Relaxed point defects in Cd4Te6Cl6O13 (P-1)

Each is one defect in a periodic cell, named by the atoms that it adds and removes. Nearby atoms may have rearranged, and its site needn't be the most stable one. Unless it was free, the lattice is the bulk crystal's, which may come from another functional.

One interstitial N atom (Cd16Cl24NO52Te24, charge +2, atomic moments summing to 0.8 μB), loosely relaxed in r2SCAN+rVV10:
117
Lattice="-7.8718 -9.8497 -0.0173 -7.9127 9.8877 0.0125 -3.7975 -3.5184 -12.9636" pbc="T T T"
Cd -10.724 -11.835 -12.564
O -6.992 0.466 -12.559
Cd -10.757 -1.966 -12.487
Cd -14.725 -1.9 -12.498
Cd -6.813 -1.949 -12.52
O -14.939 0.485 -12.493
O -10.537 1.043 -12.432
O -10.713 -8.735 -12.235
O -18.554 -4.228 -12.198
O -14.646 -4.257 -12.084
O -10.71 -4.28 -12.144
O -6.792 -4.302 -12.096
Te -12.814 1.763 -11.554
Te -8.519 1.765 -11.565
Te -8.309 -8.035 -11.465
O -12.047 3.51 -11.523
O -14.603 -7.094 -11.391
O -16.727 -1.363 -11.368
O -8.81 -1.362 -11.371
O -4.847 -1.331 -11.36
O -12.134 -6.318 -11.29
O -12.754 -1.319 -11.34
O -9.184 3.633 -11.319
Te -12.947 -8.031 -11.216
O -6.595 -7.144 -11.2
O -9.121 -6.182 -11.229
Te -10.572 -5.073 -10.462
Te -10.617 4.758 -10.539
Te -14.654 -4.513 -10.229
Te -6.792 -4.541 -10.239
O -10.768 -12.376 -10.073
O -4.861 -3.958 -10.094
O -16.713 -3.939 -10.071
O -12.736 -3.903 -10.038
O -8.831 -3.904 -10.047
O -6.849 -2.587 -9.956
O -10.778 -2.451 -10.032
O -14.752 -2.571 -9.934
Te -16.82 -1.996 -9.621
Te -12.642 -1.978 -9.604
Te -8.91 -1.958 -9.612
Te -4.744 -2.031 -9.634
Cl -10.721 -9.375 -9.266
Cl -10.739 0.532 -9.274
Cl -14.737 0.304 -9.21
Cl -6.858 0.329 -9.17
Cl -12.778 -6.738 -8.015
Cl -12.817 3.131 -8.014
Cl -8.724 -6.737 -7.939
Cl -8.779 3.161 -7.948
Cl -14.704 -3.573 -6.957
Cl -10.798 -3.555 -6.974
Cd -14.725 1.469 -6.954
Cl -10.717 6.335 -6.984
Cd -10.77 -8.387 -6.946
Cl -6.84 -3.623 -6.95
Cd -10.762 1.503 -6.938
Cd -6.866 1.498 -6.883
Cd -4.769 -4.983 -6.158
Cd -8.863 -4.965 -6.064
Cl -8.79 -9.778 -5.998
Cd -12.759 -4.995 -6.014
Cl -12.749 0.115 -5.976
Cl -8.833 0.061 -5.971
Cl -4.876 0.072 -5.998
Cd -8.797 4.87 -5.985
Cl -10.805 -6.648 -5.024
Cl -10.82 3.239 -5.006
Cl -6.757 -6.654 -4.9
Cl -6.819 3.224 -4.918
Cl -4.784 -3.807 -3.872
Cl -8.918 -4.044 -3.686
Cl -12.711 -3.842 -3.731
Cl -8.848 5.885 -3.66
Te -14.812 -1.48 -3.35
Te -6.931 -1.469 -3.351
Te -2.765 -1.546 -3.386
Te -10.635 -1.495 -3.327
O -4.826 -0.928 -3.05
O -12.709 -0.912 -3.006
O -8.779 -1.051 -2.88
O -14.707 0.441 -2.899
O -6.824 0.444 -2.896
O -2.861 0.389 -2.92
O -10.737 0.454 -2.897
O -8.811 8.884 -2.94
Te -12.758 1.032 -2.725
Te -4.9 1.015 -2.728
Te -8.979 -8.368 -2.511
Te -8.973 1.705 -2.378
Te -6.633 -5.478 -2.268
O -10.451 -7.222 -1.727
O -7.489 -7.044 -1.617
O -14.722 -2.152 -1.617
O -6.795 -2.185 -1.638
O -2.868 -2.161 -1.638
O -10.744 -2.113 -1.573
O -10.415 2.769 -1.624
O -5.057 3.588 -1.625
O -12.926 3.701 -1.607
Te -11.201 -5.383 -1.47
O -7.544 2.905 -1.395
Te -6.725 4.646 -1.366
Te -11.081 4.709 -1.335
O -4.903 0.746 -0.874
O -12.782 0.796 -0.869
O -0.988 0.717 -0.801
O -8.887 0.775 -0.773
O -12.572 -3.999 -0.476
Cd -12.73 -1.561 -0.451
O -9.168 5.443 -0.486
Cd -8.853 8.298 -0.455
Cd -4.874 -1.588 -0.444
Cd -8.81 -1.509 -0.42
N -7.345 -4.636 -0.323
O -8.742 -4.486 -0.293
O -4.528 -3.918 -0.333

One interstitial Ni atom (Cd16Cl24NiO52Te24, charge +2, atomic moments summing to 1.9 μB), loosely relaxed in r2SCAN+rVV10:
117
Lattice="-7.8718 -9.8497 -0.0173 -7.9127 9.8877 0.0125 -3.7975 -3.5184 -12.9636" pbc="T T T"
Cd -10.785 -11.789 -12.553
O -7.113 0.38 -12.625
Cd -6.842 -1.962 -12.537
Cd -14.79 -1.923 -12.514
Cd -10.798 -1.888 -12.49
O -14.989 0.473 -12.483
O -10.366 0.924 -12.495
O -10.465 -8.822 -12.448
O -10.658 -4.188 -12.19
O -10.787 5.697 -12.172
O -14.712 -4.277 -12.137
O -6.796 -4.255 -12.009
Te -12.822 -8.063 -11.644
O -12.044 -6.313 -11.616
Te -8.396 1.627 -11.63
Te -12.954 1.74 -11.59
O -12.037 3.478 -11.56
Te -8.459 -8.059 -11.524
O -14.538 -7.178 -11.386
O -12.855 -1.297 -11.355
O -8.841 -1.344 -11.35
O -9.127 3.648 -11.417
O -6.662 -7.135 -11.26
O -9.135 -6.149 -11.287
O -16.915 -1.448 -11.277
O -4.83 -1.406 -11.307
Te -10.567 4.616 -10.716
Te -10.637 -5.1 -10.577
Te -14.699 -4.557 -10.295
Te -6.919 -4.514 -10.168
O -12.792 -3.919 -10.118
O -10.856 -2.389 -10.082
O -16.796 -3.991 -10.047
O -8.91 -3.888 -9.986
O -14.818 -2.61 -9.987
O -6.935 -2.547 -9.905
O -4.977 -3.893 -9.826
Te -12.725 -1.995 -9.637
Te -9.008 -1.925 -9.597
O -3.012 -2.631 -9.469
Te -16.859 -2.056 -9.533
Te -4.913 -1.878 -9.525
Cl -10.774 -9.416 -9.299
Cl -10.791 0.604 -9.299
Cl -14.734 0.338 -9.164
Cl -6.863 0.345 -9.232
Ni -11.525 5.488 -8.523
Cl -12.792 -6.686 -8.052
Cl -8.76 -6.758 -7.964
Cl -12.554 3.462 -7.975
Cl -8.807 3.216 -7.938
Cd -10.838 -8.355 -7
Cl -14.775 -3.596 -6.98
Cl -10.779 -3.547 -7.046
Cd -6.821 1.521 -6.959
Cl -6.767 -3.688 -6.927
Cd -14.948 1.346 -6.872
Cd -10.707 1.49 -6.948
Cl -10.839 6.299 -6.557
Cd -12.735 -4.96 -6.067
Cd -8.87 -4.974 -6.05
Cl -4.899 0.038 -6.069
Cl -12.781 0.231 -6.051
Cl -8.972 -9.924 -6.015
Cl -8.778 0.071 -6.046
Cd -8.693 4.752 -5.843
Cd -5.006 -5.187 -5.665
Cl -10.808 -6.642 -5.052
Cl -6.897 -6.787 -4.958
Cl -10.797 3.181 -4.945
Cl -6.749 3.179 -4.933
Cl -12.724 -3.757 -3.837
Cl -8.789 -3.974 -3.747
Cl -4.878 -3.778 -3.642
Cl -8.84 5.849 -3.611
Te -2.736 -1.486 -3.354
Te -10.604 -1.45 -3.439
Te -6.884 -1.435 -3.384
Te -14.782 -1.461 -3.344
O -12.682 -0.863 -3.088
O -4.787 -0.866 -3.071
O -8.751 -0.972 -2.987
O -10.717 0.482 -2.95
O -2.801 0.458 -2.979
O -14.688 0.463 -2.889
O -6.787 0.482 -2.905
O -8.775 8.824 -2.878
Te -12.764 1.076 -2.729
Te -4.863 1.078 -2.745
Te -8.946 -8.232 -2.449
Te -8.97 1.658 -2.404
O -4.993 3.644 -1.768
O -10.402 -7.155 -1.731
O -10.705 -2.104 -1.703
O -14.639 -2.124 -1.611
O -6.787 -2.109 -1.649
O -2.878 -2.059 -1.591
O -10.427 2.717 -1.613
O -12.924 3.664 -1.589
Te -11.087 -5.255 -1.527
O -7.517 -6.99 -1.428
Te -6.696 -5.256 -1.378
O -7.511 2.868 -1.434
Te -11.144 4.612 -1.381
Te -6.659 4.587 -1.414
O -12.762 0.778 -0.882
O -4.844 0.79 -0.898
O -8.89 0.746 -0.791
O -1.036 0.738 -0.789
O -9.12 -4.503 -0.566
Cd -12.636 -1.59 -0.574
O -12.438 -3.974 -0.495
Cd -8.783 -1.533 -0.549
Cd -4.851 -1.54 -0.46
O -9.181 5.397 -0.499
Cd -8.844 8.315 -0.483
O -4.575 -3.923 -0.39

One interstitial Ni atom (Cd16Cl24NiO52Te24, charge +4), loosely relaxed in r2SCAN+rVV10:
117
Lattice="-7.8718 -9.8497 -0.0173 -7.9127 9.8877 0.0125 -3.7975 -3.5184 -12.9636" pbc="T T T"
O -15.19 0.367 -12.601
Cd -10.842 -11.903 -12.543
Cd -14.603 -2.011 -12.533
Cd -10.726 -2.017 -12.521
Cd -6.851 -1.945 -12.538
O -7.018 0.499 -12.493
O -10.647 1.069 -12.459
O -10.092 -8.948 -12.415
O -10.645 -4.331 -12.205
O -14.796 -4.272 -12.092
O -6.785 -4.34 -12.116
O -10.752 5.598 -12.143
Te -8.378 -8.087 -11.776
Te -13.038 -8.115 -11.594
Te -12.781 1.667 -11.648
O -12.135 3.465 -11.569
O -12.138 -6.364 -11.521
Te -8.531 1.765 -11.527
O -9.221 -6.378 -11.402
O -8.818 -1.446 -11.362
O -4.891 -1.346 -11.383
O -14.661 -7.095 -11.311
O -12.781 -1.355 -11.318
O -14.586 2.603 -11.306
O -9.229 3.629 -11.29
Te -10.696 -5.241 -10.6
Te -10.707 4.662 -10.537
Te -14.759 -4.558 -10.256
Te -6.768 -4.581 -10.26
O -16.531 -0.645 -10.345
O -10.678 -12.021 -10.128
O -12.811 -3.979 -10.149
O -8.786 -4.038 -10.065
O -16.854 -3.94 -10.082
O -4.779 -3.921 -10.113
O -10.788 -2.574 -10.081
O -6.823 -2.636 -9.964
O -14.879 -2.611 -9.928
Te -4.759 -2.018 -9.653
Te -12.604 -2.086 -9.617
Te -8.906 -2.097 -9.623
Cl -10.767 -8.845 -9.443
Ni -8.59 -8.998 -9.328
Te -16.847 -2.178 -9.212
Cl -6.859 0.295 -9.205
Cl -10.839 0.425 -9.222
Cl -14.373 0.5 -9.044
Cl -8.469 -6.966 -8.359
Cl -12.873 -6.644 -7.975
Cl -12.677 3.215 -7.896
Cl -8.833 3.177 -7.946
Cl -6.886 -3.735 -7.061
Cl -10.777 -3.675 -7.049
Cd -6.952 1.514 -6.95
Cl -10.795 6.303 -7.007
Cd -11.048 -8.264 -6.907
Cl -14.775 -3.553 -6.945
Cd -10.736 1.515 -6.909
Cl -8.862 -9.763 -6.802
Cd -14.487 1.651 -6.694
Cl -4.946 0.012 -6.107
Cd -4.821 -4.962 -5.968
Cd -12.814 -4.924 -5.977
Cl -8.839 0.063 -5.964
Cd -8.832 -4.849 -5.899
Cd -8.848 4.854 -5.931
Cl -12.698 0.094 -5.83
Cl -10.666 -6.603 -5.066
Cl -6.919 -6.569 -4.88
Cl -6.836 3.231 -4.929
Cl -10.801 3.251 -4.904
Cl -4.864 -3.711 -3.808
Cl -12.741 -3.78 -3.733
Cl -8.85 6.057 -3.706
Cl -8.811 -3.934 -3.577
Te -2.764 -1.415 -3.502
Te -6.918 -1.445 -3.397
O -8.764 -10.62 -3.29
Te -10.678 -1.465 -3.285
Te -14.807 -1.378 -3.342
O -4.822 -0.819 -3.112
O -2.866 0.554 -3.047
O -8.787 -0.965 -2.935
O -6.836 0.478 -2.882
O -12.727 -0.861 -2.788
O -14.7 0.536 -2.786
O -10.742 0.457 -2.757
Te -4.923 1.113 -2.738
Te -12.786 1.117 -2.569
Te -9.004 -8.263 -2.483
Te -8.928 1.55 -2.41
O -12.897 3.684 -1.845
O -10.424 -7.13 -1.675
O -6.766 -2.13 -1.675
O -2.803 -1.998 -1.748
O -14.867 -2.086 -1.626
O -10.732 -2.143 -1.56
O -10.361 2.694 -1.568
O -5.012 3.616 -1.547
Te -11.067 4.557 -1.53
Te -11.107 -5.259 -1.427
Te -6.618 -5.293 -1.4
O -7.481 2.816 -1.424
Te -6.704 4.567 -1.409
O -7.485 -6.967 -1.34
O -4.872 0.776 -0.899
O -8.833 0.692 -0.755
O -1.085 0.698 -0.836
O -12.836 0.932 -0.688
O -4.471 -3.889 -0.586
O -9.087 -4.467 -0.5
Cd -8.758 -1.645 -0.535
Cd -4.809 -1.545 -0.549
O -9.265 5.302 -0.55
Cd -8.912 8.315 -0.463
O -12.584 -3.972 -0.424
Cd -12.801 -1.584 -0.443

One interstitial Ni atom (Cd16Cl24NiO52Te24), loosely relaxed in r2SCAN+rVV10:
117
Lattice="-7.8718 -9.8497 -0.0173 -7.9127 9.8877 0.0125 -3.7975 -3.5184 -12.9636" pbc="T T T"
O -7.117 0.438 -12.561
O -14.928 0.466 -12.564
Cd -10.77 -11.802 -12.48
O -10.48 -8.884 -12.467
Cd -14.721 -1.938 -12.545
Cd -10.776 -1.938 -12.482
Cd -6.858 -1.946 -12.522
O -10.421 0.963 -12.478
O -10.656 -4.243 -12.195
O -10.73 5.647 -12.159
O -14.712 -4.285 -12.109
O -6.805 -4.294 -12.073
Te -12.926 -8.069 -11.632
Te -8.48 -8.148 -11.57
O -12.085 -6.341 -11.587
Te -8.488 1.722 -11.565
Te -12.937 1.794 -11.618
O -12.128 3.528 -11.53
O -16.682 -1.456 -11.426
O -9.213 3.624 -11.358
O -6.714 -7.176 -11.299
O -14.598 -7.139 -11.31
O -9.195 -6.262 -11.32
O -12.781 -1.371 -11.339
O -8.834 -1.431 -11.334
O -4.969 -1.326 -11.343
Te -10.634 -5.151 -10.576
Te -10.59 4.727 -10.55
Te -14.778 -4.539 -10.258
Te -6.774 -4.565 -10.229
O -10.803 -12.086 -10.073
O -16.792 -3.958 -10.118
O -12.795 -3.988 -10.095
O -8.841 -4.004 -10.005
O -4.853 -3.903 -10.049
O -10.808 -2.536 -10.047
O -14.766 -2.592 -9.938
O -6.893 -2.623 -9.907
Te -12.674 -2.088 -9.623
Te -8.949 -2.058 -9.589
Te -4.819 -1.988 -9.609
Te -16.833 -1.859 -9.597
Ni -8.762 -9.262 -9.255
Cl -10.789 0.491 -9.279
Cl -10.908 -9.105 -9.222
Cl -6.856 0.313 -9.155
Cl -14.544 0.387 -9.024
Cl -8.803 3.191 -7.965
Cl -8.735 -6.736 -7.909
Cl -12.804 -6.645 -7.945
Cl -12.804 3.201 -7.937
Cl -10.772 -3.582 -6.986
Cl -6.834 -3.59 -6.955
Cd -10.768 1.538 -6.99
Cl -10.789 6.341 -6.989
Cl -14.753 -3.515 -6.948
Cd -6.871 1.544 -6.936
Cd -10.813 -8.285 -6.793
Cd -14.688 1.586 -6.726
Cl -8.819 -9.758 -5.992
Cd -4.811 -4.954 -6.021
Cd -12.799 -4.926 -6.015
Cd -8.811 -4.936 -5.986
Cl -12.715 0.117 -5.989
Cl -8.829 0.117 -5.991
Cl -4.884 0.098 -6.008
Cd -8.845 4.913 -6.005
Cl -10.807 3.243 -5.009
Cl -10.789 -6.563 -4.934
Cl -6.807 -6.575 -4.867
Cl -6.839 3.238 -4.938
Cl -12.746 -3.755 -3.792
Cl -4.845 -3.788 -3.787
Cl -8.808 -3.951 -3.679
Cl -8.837 5.885 -3.685
Te -10.624 -1.462 -3.405
Te -6.895 -1.459 -3.365
Te -2.729 -1.48 -3.371
Te -14.788 -1.448 -3.373
O -12.687 -0.865 -3.09
O -4.798 -0.886 -3.053
O -10.708 0.481 -2.986
O -2.816 0.463 -2.967
O -8.759 -1.001 -2.947
O -14.688 0.48 -2.935
O -6.791 0.46 -2.89
O -8.776 8.842 -2.906
Te -12.755 1.077 -2.758
Te -4.859 1.057 -2.732
Te -8.911 -8.194 -2.407
Te -8.951 1.641 -2.427
O -10.37 -7.135 -1.656
O -10.754 -2.074 -1.659
O -10.399 2.719 -1.68
O -12.885 3.629 -1.654
O -5.008 3.63 -1.693
O -14.656 -2.117 -1.643
O -6.788 -2.144 -1.639
O -2.857 -2.083 -1.619
Te -11.102 -5.232 -1.453
O -7.481 -7.011 -1.421
Te -6.62 -5.271 -1.393
O -7.52 2.854 -1.412
Te -11.113 4.624 -1.44
Te -6.674 4.58 -1.403
O -12.744 0.775 -0.922
O -4.853 0.771 -0.885
O -8.902 0.735 -0.803
O -0.996 0.722 -0.786
O -9.206 -4.429 -0.55
O -4.631 -3.979 -0.515
O -12.479 -3.943 -0.457
Cd -8.817 -1.557 -0.513
Cd -4.836 -1.587 -0.459
Cd -12.724 -1.546 -0.482
O -9.163 5.454 -0.54
Cd -8.808 8.303 -0.479

One interstitial Ni atom (Cd16Cl24NiO52Te24, charge -2), loosely relaxed in r2SCAN+rVV10:
117
Lattice="-7.8718 -9.8497 -0.0173 -7.9127 9.8877 0.0125 -3.7975 -3.5184 -12.9636" pbc="T T T"
O -15.163 0.464 -12.6
O -10.168 -9.41 -12.549
Cd -14.775 -1.859 -12.485
Cd -6.737 -1.903 -12.459
O -7.086 0.458 -12.503
O -10.413 0.769 -12.466
Cd -10.692 -11.724 -12.42
Cd -10.697 -1.886 -12.45
O -10.614 -4.296 -12.205
O -18.526 -4.145 -12.17
O -6.934 -4.175 -12.078
O -14.652 -4.149 -12.108
Te -8.627 -8.056 -11.576
Te -12.925 1.832 -11.575
O -12.1 3.548 -11.631
O -10.749 -7.183 -11.465
O -6.686 -7.178 -11.484
Te -8.516 1.801 -11.475
Te -12.827 -7.776 -11.44
O -8.687 -1.594 -11.37
O -12.885 -1.228 -11.373
O -9.311 3.616 -11.355
O -14.743 -7.067 -11.275
O -12.709 -5.826 -11.268
O -4.792 -1.423 -11.272
O -8.736 -5.96 -11.179
O -16.657 -1.476 -11.229
Te -10.597 -5.341 -10.656
Te -10.655 4.862 -10.485
Te -14.409 -4.566 -10.296
Te -7.055 -4.661 -10.245
O -4.814 -4.054 -10.103
O -10.801 -2.005 -10.121
O -16.655 -4.071 -9.979
O -12.594 -3.751 -10.005
O -18.615 -2.647 -9.917
O -14.7 -2.628 -9.851
O -6.791 -2.658 -9.837
Te -4.772 -2.205 -9.571
Te -12.66 -1.834 -9.626
Te -16.735 -2.164 -9.51
Te -8.87 -1.987 -9.533
Cl -10.829 0.882 -9.268
Cl -10.653 -9.512 -9.165
Cl -14.798 0.43 -9.133
Cl -6.677 0.355 -9.141
Ni -9.104 -4.276 -8.889
Cl -12.657 -6.679 -7.997
Cl -8.782 -6.521 -7.954
Cl -8.672 3.243 -7.899
Cl -12.848 3.304 -7.9
Cl -10.609 -3.646 -7.099
Cd -10.74 -8.384 -6.965
Cl -14.632 -3.506 -6.855
Cd -14.625 1.543 -6.912
Cd -6.825 1.502 -6.943
Cd -10.724 1.617 -6.926
Cl -6.837 -3.488 -6.784
Cl -10.703 6.37 -6.807
Cd -12.692 -4.999 -6.026
Cd -4.806 -4.915 -5.97
Cl -12.665 0.118 -6.014
Cl -8.818 0.123 -5.986
Cl -4.839 0.117 -5.955
Cd -8.738 4.915 -5.951
Cl -8.725 -9.648 -5.91
Cd -8.69 -5.007 -5.797
Cl -10.744 -6.63 -5.012
Cl -6.741 3.211 -4.958
Cl -10.806 3.263 -4.955
Cl -6.774 -6.652 -4.923
Cl -12.645 -3.752 -3.834
Cl -4.879 -3.73 -3.76
Cl -8.816 -3.961 -3.558
Cl -8.794 5.799 -3.611
Te -10.685 -1.393 -3.359
Te -6.938 -1.429 -3.38
Te -14.818 -1.458 -3.318
Te -2.779 -1.475 -3.326
O -12.73 -0.84 -3.058
O -4.849 -0.869 -3.048
O -6.827 0.507 -2.987
O -8.801 -0.955 -2.944
O -14.738 0.464 -2.892
O -10.759 0.53 -2.919
O -2.855 0.45 -2.929
O -8.813 8.789 -2.86
Te -4.869 1.09 -2.762
Te -12.795 1.107 -2.732
Te -8.87 -8.171 -2.415
Te -8.845 1.687 -2.417
O -12.814 3.673 -1.915
O -4.914 3.675 -1.752
O -10.3 -7.074 -1.65
O -7.404 -7.07 -1.594
O -14.667 -2.114 -1.593
O -6.831 -2.073 -1.65
O -2.904 -2.094 -1.58
O -10.807 -2.021 -1.616
O -10.298 2.802 -1.627
O -7.38 2.829 -1.553
Te -6.52 -5.329 -1.372
Te -11.029 4.609 -1.406
Te -11.072 -5.213 -1.34
Te -6.589 4.598 -1.348
O -12.778 0.847 -0.889
O -4.913 0.841 -0.927
O -8.86 -9.091 -0.799
O -8.795 0.788 -0.8
O -4.885 -3.937 -0.451
Cd -8.829 -1.513 -0.515
Cd -4.867 -1.507 -0.463
O -9.141 5.239 -0.516
O -12.578 -3.979 -0.437
Cd -12.747 -1.524 -0.36
Cd -8.859 8.399 -0.407
O -9.041 -4.219 -0.349

One interstitial Ni atom (Cd16Cl24NiO52Te24, charge -4), loosely relaxed in r2SCAN+rVV10:
117
Lattice="-7.8718 -9.8497 -0.0173 -7.9127 9.8877 0.0125 -3.7975 -3.5184 -12.9636" pbc="T T T"
O -6.893 0.377 -12.7
Cd -10.767 -11.869 -12.501
O -10.436 -8.95 -12.483
Cd -6.839 -1.949 -12.509
O -15.145 0.469 -12.534
O -10.513 1.123 -12.441
Cd -14.749 -1.864 -12.332
O -14.646 -4.292 -12.158
Cd -11.033 -1.82 -12.206
O -10.739 5.567 -12.229
O -10.735 -4.129 -12.115
O -6.966 -4.282 -12.043
Te -12.948 -8.163 -11.756
Te -8.553 1.708 -11.727
O -12.017 -6.412 -11.624
O -12.179 3.515 -11.551
Te -8.534 -7.993 -11.498
O -14.547 -7.124 -11.538
O -9.258 3.535 -11.474
O -4.866 -1.451 -11.354
O -8.921 -1.336 -11.369
O -9.208 -6.124 -11.298
O -16.811 -1.535 -11.293
O -12.92 -0.996 -11.154
Te -12.972 1.752 -11.153
O -6.802 -7.153 -10.983
Te -10.686 4.662 -10.605
Te -10.874 -5.126 -10.529
Te -14.486 -4.58 -10.308
O -12.637 -4.08 -10.295
Te -7.03 -4.497 -10.192
O -16.78 -4.173 -10.138
O -5.049 -4.042 -10.088
O -2.987 -2.754 -10.011
O -14.83 -2.715 -9.978
O -6.942 -2.539 -9.963
O -9.07 -3.735 -9.9
O -10.941 -1.883 -9.756
Te -16.818 -2.297 -9.592
Te -4.801 -2.152 -9.624
Te -8.99 -1.813 -9.564
Cl -10 1.149 -9.356
Cl -10.844 -9.502 -9.274
Te -12.672 -1.038 -9.24
Cl -6.673 0.365 -9.214
Cl -15.321 0.105 -9.122
Ni -12.279 1.336 -8.853
Cl -12.687 3.467 -8.194
Cl -12.623 -6.682 -8.014
Cl -8.715 -6.748 -7.997
Cl -8.421 3.348 -7.948
Cd -14.291 1.297 -7.063
Cd -10.595 -8.433 -7.024
Cl -6.738 -3.631 -6.969
Cd -6.77 1.548 -6.98
Cl -14.585 -3.476 -6.922
Cl -10.674 -3.545 -6.94
Cl -10.778 6.324 -6.895
Cd -11.005 1.03 -6.695
Cd -12.656 -4.976 -6.065
Cd -8.726 -5.045 -6.085
Cl -4.797 0.108 -6.052
Cd -8.708 4.924 -6.106
Cd -4.752 -5.084 -5.961
Cl -8.734 0.054 -5.992
Cl -8.649 -9.713 -5.929
Cl -12.969 -0.518 -5.61
Cl -6.648 -6.798 -5.122
Cl -10.704 -6.667 -5.056
Cl -10.796 3.099 -5.059
Cl -6.675 3.184 -4.931
Cl -8.878 5.814 -3.852
Cl -8.733 -3.967 -3.81
Cl -12.676 -3.819 -3.818
Cl -4.911 -3.777 -3.806
Te -2.817 -1.533 -3.399
Te -14.791 -1.577 -3.292
Te -10.597 -1.49 -3.317
Te -6.849 -1.325 -3.332
O -4.803 -0.833 -3.067
O -2.768 0.397 -3.087
O -8.747 -0.937 -2.908
O -10.752 0.446 -2.913
O -8.799 8.701 -2.944
O -12.671 -0.998 -2.781
O -14.694 0.317 -2.761
O -6.768 0.573 -2.783
Te -4.807 1.21 -2.685
Te -12.772 0.984 -2.64
Te -8.942 -8.38 -2.479
Te -8.994 1.729 -2.277
O -10.42 -7.32 -1.854
O -4.98 3.401 -1.759
O -5.101 -6.201 -1.734
Te -11.274 -5.44 -1.618
O -10.639 -2.166 -1.598
O -6.777 -2.073 -1.629
O -2.932 -2.094 -1.634
O -10.551 2.697 -1.641
O -6.86 7.543 -1.558
O -7.572 -7.071 -1.415
Te -6.877 -5.288 -1.372
Te -11.313 4.596 -1.377
Te -7.215 4.815 -1.323
O -7.712 2.911 -1.242
O -8.947 5.42 -0.985
O -4.74 0.76 -0.891
O -1.064 0.598 -0.817
O -12.766 0.807 -0.792
O -8.899 -4.498 -0.657
O -8.989 0.786 -0.67
O -12.47 -4.048 -0.619
Cd -8.785 -1.505 -0.461
Cd -8.894 8.165 -0.483
O -4.59 -3.868 -0.377
Cd -12.664 -1.603 -0.428
Cd -4.917 -1.513 -0.405

One interstitial Ni atom (Cd16Cl24NiO52Te24, charge -3, atomic moments summing to 0.8 μB), loosely relaxed in r2SCAN+rVV10:
117
Lattice="-7.8718 -9.8497 -0.0173 -7.9127 9.8877 0.0125 -3.7975 -3.5184 -12.9636" pbc="T T T"
O -10.168 -9.464 -12.577
O -15.205 0.426 -12.621
Cd -14.784 -1.874 -12.494
Cd -10.692 -1.896 -12.452
O -7.056 0.458 -12.501
O -10.425 0.769 -12.465
Cd -10.672 -11.751 -12.424
Cd -6.717 -1.903 -12.441
O -10.557 -4.276 -12.154
O -18.525 -4.154 -12.171
O -14.638 -4.155 -12.132
O -6.986 -4.178 -12.073
Te -8.699 -8.089 -11.573
Te -12.954 1.83 -11.577
O -12.126 3.539 -11.639
Te -12.75 -7.755 -11.466
O -10.744 -7.211 -11.531
O -6.72 -7.216 -11.505
Te -8.504 1.822 -11.464
O -8.688 -1.563 -11.439
O -12.915 -1.221 -11.396
O -9.334 3.594 -11.364
O -14.743 -7.058 -11.273
O -12.726 -5.812 -11.326
O -4.743 -1.427 -11.273
O -16.646 -1.511 -11.219
O -8.729 -6.017 -11.129
Te -10.495 -5.257 -10.546
Te -10.682 4.894 -10.462
Te -14.327 -4.618 -10.341
Te -7.207 -4.604 -10.217
O -4.79 -4.066 -10.154
O -12.527 -3.722 -10.051
O -10.807 -1.813 -10.124
O -16.622 -4.121 -9.984
O -18.581 -2.715 -9.891
O -14.666 -2.666 -9.866
O -6.776 -2.589 -9.866
Te -4.773 -2.239 -9.582
Te -12.679 -1.809 -9.645
Te -8.865 -1.654 -9.554
Te -16.693 -2.226 -9.509
Cl -10.897 1.069 -9.28
Cl -10.631 -9.56 -9.153
Cl -14.789 0.396 -9.129
Cl -6.48 0.426 -9.104
Ni -9.195 -3.96 -8.929
Cl -12.611 -6.651 -7.981
Cl -8.753 -6.703 -7.872
Cl -12.894 3.327 -7.87
Cl -8.637 3.257 -7.88
Cl -10.603 -3.621 -7.088
Cd -10.697 -8.414 -6.958
Cd -14.666 1.526 -6.903
Cd -6.803 1.529 -6.92
Cd -10.74 1.649 -6.907
Cl -14.624 -3.482 -6.834
Cl -6.882 -3.509 -6.816
Cl -10.715 6.378 -6.779
Cd -12.687 -4.996 -6.018
Cd -4.835 -4.91 -5.967
Cl -12.668 0.122 -6.017
Cl -8.815 0.124 -6.024
Cd -8.737 4.934 -5.952
Cl -8.72 -9.744 -5.866
Cl -4.815 0.125 -5.936
Cd -8.702 -5.069 -5.837
Cl -10.75 -6.651 -4.984
Cl -6.773 -6.674 -4.887
Cl -6.736 3.215 -4.933
Cl -10.805 3.272 -4.94
Cl -12.64 -3.757 -3.833
Cl -4.903 -3.729 -3.767
Cl -8.821 -3.96 -3.613
Cl -8.796 5.78 -3.601
Te -10.691 -1.395 -3.363
Te -6.941 -1.428 -3.397
Te -14.837 -1.486 -3.287
Te -2.789 -1.497 -3.31
O -12.739 -0.853 -3.066
O -4.857 -0.877 -3.069
O -8.804 -0.953 -2.966
O -6.828 0.509 -3.024
O -14.753 0.437 -2.868
O -2.858 0.427 -2.925
O -10.769 0.527 -2.928
Te -4.867 1.082 -2.771
O -8.828 8.744 -2.797
Te -12.807 1.091 -2.737
Te -8.874 -8.19 -2.412
Te -8.835 1.693 -2.42
O -12.827 3.661 -1.95
O -10.298 -7.086 -1.659
O -6.837 -2.056 -1.659
O -4.906 3.665 -1.747
O -7.409 -7.094 -1.614
O -14.655 -2.145 -1.572
O -2.948 -2.113 -1.567
O -10.803 -2.024 -1.623
O -10.294 2.793 -1.636
O -7.376 2.824 -1.563
Te -6.526 -5.35 -1.391
Te -11.033 4.599 -1.396
Te -11.056 -5.218 -1.329
Te -6.573 4.597 -1.339
O -12.781 0.833 -0.893
O -4.926 0.824 -0.945
O -8.777 0.778 -0.812
O -1.005 0.75 -0.771
Cd -8.805 -1.516 -0.519
O -9.166 5.211 -0.524
O -9.028 -4.23 -0.38
O -12.571 -3.992 -0.443
O -4.92 -3.957 -0.449
Cd -4.896 -1.52 -0.442
Cd -12.751 -1.543 -0.34
Cd -8.94 8.411 -0.341
